Relaxed structures from a DFT study of an O vacancy holding one H in amorphous Ga-Zn oxide (Ga:Zn = 5:1)

They can include metastable forms and reference structures, such as a clean host or a free molecule. Learned potentials proposed many of the starting structures, and made any amorphous part.

A periodic cell (Ga60HO101Zn12, charge +1), relaxed in r2SCAN:
174
Lattice="12.7669 0 0 0 12.7669 0 0 0 12.7669" pbc="T T T"
Ga 3.713 7.057 0.038
O 12.218 12.187 0.022
O 0.752 5.178 0.206
O 7.561 0.511 0.314
O 0.581 2.192 0.341
O 11.036 3.895 0.266
O 11.989 9.239 0.3
Ga 5.906 9.769 0.34
Ga 1.21 8.973 0.541
Ga 11.802 1.136 0.552
Ga 7.188 2.292 0.622
Ga 1.251 11.763 0.626
O 2.706 0.203 0.702
Zn 10.946 10.908 0.802
O 5.9 3.969 1.034
O 10.563 6.562 0.97
O 4.664 8.504 0.965
O 7.593 9.774 1.137
O 2.846 3.042 1.216
O 3.056 5.902 1.34
O 8.07 6.001 1.327
Zn 4.452 12.494 1.329
Zn 8.278 11.806 1.373
Ga 1.781 1.529 1.664
Ga 11.47 8.043 1.742
O 0.564 7.652 1.763
O 1.697 10.272 1.837
Ga 4.536 2.977 1.851
Ga 1.149 5.916 1.905
Ga 11.338 3.669 2.046
O 0.596 0.054 2.122
O 5.231 1.338 2.195
O 11.207 1.834 2.239
O 10.14 9.39 2.216
Ga 6.683 5.249 2.258
O 7.925 2.235 2.376
Ga 9.675 6.169 2.63
O 10.108 11.989 2.576
O 0.178 4.337 2.724
Ga 8.199 8.901 2.692
Ga 4.908 8.213 2.802
O 5.304 6.407 2.937
O 4.402 11.258 2.936
O 9.922 4.378 3.007
O 7.206 12.11 3.022
Ga 3.665 5.538 3.051
Ga 6.767 1.091 3.261
Ga 2.793 10.404 3.304
O 11.278 7.128 3.388
O 6.358 9.133 3.354
O 4.278 3.866 3.5
Ga 10.468 0.75 3.584
O 1.615 1.892 3.598
O 8.509 7.251 3.588
O 2.031 6.04 3.658
Ga 6.031 10.905 3.733
O 7.02 4.3 3.792
O 3.426 8.699 3.782
Ga 10.259 10.565 3.804
Ga 0.874 0.177 3.889
Ga 8.638 3.298 3.899
Ga 0.727 3.383 4.25
O 8.704 9.652 4.433
O 1.886 11.565 4.535
O 9.195 1.583 4.623
O 11.993 0.336 4.653
O 11.802 9.934 4.659
Ga 11.906 8.084 4.811
O 6.298 1.786 4.912
Ga 5.52 3.548 4.875
O 11.926 2.992 5.213
H 12.288 5.454 5.188
Ga 1.018 5.927 5.225
Ga 8.822 7.957 5.381
O 10.014 11.617 5.45
O 1.811 4.222 5.54
O 6.568 11.128 5.487
O 9.065 4.011 5.628
O 0.756 7.717 5.596
Zn 3.67 8.481 5.724
O 10.559 7.656 6.027
O 3.776 10.419 6.021
Ga 8.389 11.007 6.11
Ga 12.125 1.37 6.235
O 4.17 2.535 6.171
O 5.386 7.905 6.311
Ga 11.678 10.973 6.317
Ga 10.687 3.773 6.359
O 5.972 4.507 6.35
Ga 2.165 11.19 6.365
O 7.818 6.963 6.507
Zn 8.67 1.393 6.638
Zn 7.845 5.056 6.626
Ga 5.605 1.505 6.687
O 1.151 1.682 6.738
Ga 2.492 2.967 6.773
Zn 5.24 6.12 6.834
Ga 5.307 10.991 6.791
O 0.717 10.173 6.85
O 8.409 9.38 7.054
O 10.6 2.03 7.296
O 2.718 7.851 7.282
O 12.216 12.545 7.252
Ga 6.797 8.373 7.441
O 8.173 12.359 7.409
Ga 0.97 8.44 7.491
O 5.118 12.688 7.466
O 7.055 2.107 7.619
O 10.961 5.027 7.644
Ga 11.01 6.877 7.649
O 2.498 12.376 7.708
O 10.918 10.295 7.863
O 5.909 9.964 8.164
Ga 0.94 0.352 8.326
O 12.611 7.295 8.297
O 2.483 3.758 8.424
O 8.082 4.806 8.595
O 4.566 5.985 8.602
Ga 9.542 9.363 8.707
Zn 6.707 3.517 8.838
Ga 3.412 7.45 8.918
O 9.726 7.471 8.89
Ga 3.98 12.536 8.967
O 6.941 7.573 9.105
Ga 7.604 11.988 9.111
Ga 11.012 1.573 9.157
O 0.085 1.688 9.286
Ga 11.614 11.183 9.386
Zn 10.867 4.534 9.483
Ga 8.309 6.369 9.464
O 1.564 8.777 9.54
Ga 3.589 4.729 9.564
O 0.603 11.643 9.582
O 3.442 1.274 9.719
Zn 1.065 3.323 9.651
O 8.377 10.401 9.689
O 3.535 10.937 9.798
O 10.568 12.667 9.819
O 2.41 6.188 9.93
Ga 5.226 10.089 9.942
O 10.038 2.856 9.979
O 5.853 11.928 9.985
O 4.443 8.391 10.089
O 5.245 3.768 10.153
O 10.938 9.73 10.266
Ga 1.832 10.446 10.288
O 7.93 0.404 10.507
O 12.537 4.416 10.483
Ga 1.146 7.287 10.61
Ga 5.979 7.448 10.721
Ga 4.224 2.322 10.928
O 2.763 3.551 11.135
O 10.004 5.304 11.233
O 7.507 6.243 11.204
O 12.253 7.061 11.327
Ga 9.498 0.057 11.404
O 6.402 9.252 11.377
Ga 11.14 8.499 11.537
Zn 8.419 9.787 11.577
Ga 6.365 0.053 11.677
Ga 9.736 3.25 11.787
Zn 6.318 4.662 11.781
O 4.994 6.256 11.801
O 9.381 8.143 11.9
Ga 11.871 5.284 12.001
O 5.435 1.646 12.098
O 1.561 10.439 12.089
O 7.93 3.427 12.157
O 2.155 7.802 12.194
O 10.265 1.455 12.313
Ga 8.996 6.405 12.461
O 9.371 11.305 12.453
Ga 1.675 3.647 12.617
O 5.448 11.499 12.764

A periodic cell (Ga60HO101Zn12, charge +1), relaxed in HSE06:
174
Lattice="12.7669 0 0 0 12.7669 0 0 0 12.7669" pbc="T T T"
O 5.465 11.501 0.005
O 12.224 12.192 0.046
Ga 3.732 7.069 0.056
O 0.761 5.166 0.212
O 7.569 0.517 0.303
O 0.588 2.187 0.346
O 11.046 3.893 0.268
O 11.989 9.23 0.302
Ga 5.918 9.77 0.337
Ga 11.805 1.143 0.548
Ga 7.197 2.293 0.616
Ga 1.207 8.979 0.556
Ga 1.255 11.765 0.633
O 2.704 0.2 0.712
Zn 10.947 10.906 0.804
O 5.902 3.97 1.031
O 10.556 6.569 0.974
O 4.68 8.512 0.976
O 7.598 9.775 1.136
O 2.851 3.033 1.218
O 3.061 5.904 1.336
O 8.07 5.99 1.315
Zn 4.451 12.489 1.332
Zn 8.277 11.815 1.376
Ga 1.78 1.524 1.67
Ga 11.466 8.041 1.744
Ga 4.541 2.978 1.844
O 0.559 7.647 1.762
O 1.706 10.273 1.842
Ga 1.154 5.917 1.902
Ga 11.341 3.669 2.046
O 0.611 0.051 2.132
O 5.233 1.344 2.183
O 11.207 1.835 2.233
O 10.149 9.398 2.224
Ga 6.686 5.247 2.251
O 7.916 2.24 2.372
Ga 9.672 6.168 2.619
O 10.103 11.989 2.594
O 0.176 4.335 2.728
Ga 8.21 8.912 2.689
Ga 4.92 8.219 2.81
O 5.306 6.411 2.922
O 9.922 4.38 2.997
Ga 3.673 5.54 3.04
O 4.402 11.265 2.95
O 7.195 12.122 3.021
Ga 6.758 1.1 3.253
O 6.366 9.147 3.344
Ga 2.798 10.409 3.31
O 11.27 7.135 3.388
O 4.29 3.875 3.486
Ga 10.469 0.756 3.581
O 1.605 1.893 3.6
O 2.041 6.034 3.649
O 8.512 7.258 3.567
Ga 6.035 10.912 3.734
O 7.026 4.297 3.78
O 3.442 8.711 3.788
Ga 10.259 10.568 3.816
Ga 0.872 0.178 3.895
Ga 8.643 3.301 3.894
Ga 0.718 3.381 4.252
O 8.707 9.646 4.433
O 1.884 11.566 4.54
O 11.991 0.351 4.648
O 9.195 1.59 4.614
O 11.79 9.927 4.676
Ga 11.899 8.079 4.813
O 6.274 1.787 4.901
Ga 5.522 3.551 4.864
O 11.929 2.997 5.228
H 12.286 5.448 5.15
Ga 1.018 5.923 5.205
Ga 8.82 7.95 5.362
O 1.801 4.222 5.538
O 6.57 11.127 5.487
O 10.01 11.605 5.462
O 9.072 4.016 5.62
O 0.745 7.702 5.594
Zn 3.68 8.499 5.741
O 10.548 7.646 6.018
O 3.773 10.431 6.034
Ga 8.387 11.005 6.122
Ga 12.128 1.371 6.236
O 4.163 2.55 6.175
O 5.965 4.528 6.319
O 5.388 7.902 6.31
Ga 11.67 10.962 6.33
Ga 10.683 3.768 6.366
Ga 2.158 11.188 6.368
O 7.815 6.974 6.492
Zn 8.664 1.389 6.643
Zn 7.837 5.063 6.603
Ga 5.586 1.51 6.678
O 1.149 1.68 6.738
Ga 2.482 2.969 6.771
Zn 5.22 6.12 6.848
O 0.717 10.164 6.848
Ga 5.309 11.005 6.79
O 8.405 9.383 7.06
O 12.22 12.539 7.236
O 10.6 2.024 7.299
O 2.711 7.856 7.291
Ga 6.795 8.378 7.431
O 8.158 12.354 7.416
Ga 0.965 8.431 7.479
O 5.098 12.696 7.46
O 7.037 2.111 7.599
O 10.962 5.027 7.643
Ga 10.997 6.874 7.638
O 2.483 12.367 7.715
O 10.91 10.303 7.878
O 5.906 9.971 8.157
Ga 0.923 0.332 8.325
O 12.583 7.324 8.284
O 2.478 3.752 8.424
O 8.063 4.815 8.578
O 4.535 5.986 8.6
Ga 9.539 9.356 8.704
Zn 6.706 3.514 8.833
Ga 3.393 7.453 8.93
O 9.711 7.466 8.877
Ga 3.967 12.534 8.964
O 6.921 7.569 9.091
Ga 7.603 11.971 9.118
Ga 11.01 1.565 9.16
O 0.08 1.671 9.28
Ga 8.289 6.374 9.441
Ga 11.603 11.172 9.407
Zn 10.887 4.533 9.486
Ga 3.576 4.726 9.561
O 1.576 8.764 9.563
O 0.594 11.622 9.581
O 3.456 1.27 9.725
Zn 1.072 3.293 9.662
O 8.381 10.391 9.691
O 3.533 10.943 9.807
O 10.572 12.665 9.831
Ga 5.223 10.091 9.933
O 10.05 2.856 9.98
O 2.413 6.187 9.954
O 5.856 11.921 9.985
O 5.237 3.775 10.15
O 4.447 8.395 10.078
O 10.937 9.712 10.271
Ga 1.833 10.441 10.296
O 7.931 0.388 10.507
O 12.548 4.4 10.489
Ga 1.173 7.294 10.654
Ga 5.981 7.46 10.718
Ga 4.231 2.325 10.922
O 2.761 3.537 11.139
O 10.019 5.297 11.245
O 7.517 6.247 11.186
O 12.27 7.053 11.337
Ga 9.493 0.062 11.412
O 6.399 9.254 11.375
Ga 11.148 8.483 11.54
Zn 8.435 9.782 11.579
Ga 6.365 0.053 11.674
Ga 9.745 3.256 11.786
Zn 6.324 4.672 11.78
O 5.013 6.281 11.814
O 9.391 8.135 11.902
Ga 11.886 5.271 11.998
O 5.447 1.65 12.082
O 1.552 10.44 12.095
O 7.941 3.428 12.159
O 2.172 7.814 12.223
O 10.274 1.458 12.305
Ga 9.001 6.4 12.453
O 9.377 11.311 12.454
Ga 1.685 3.639 12.626
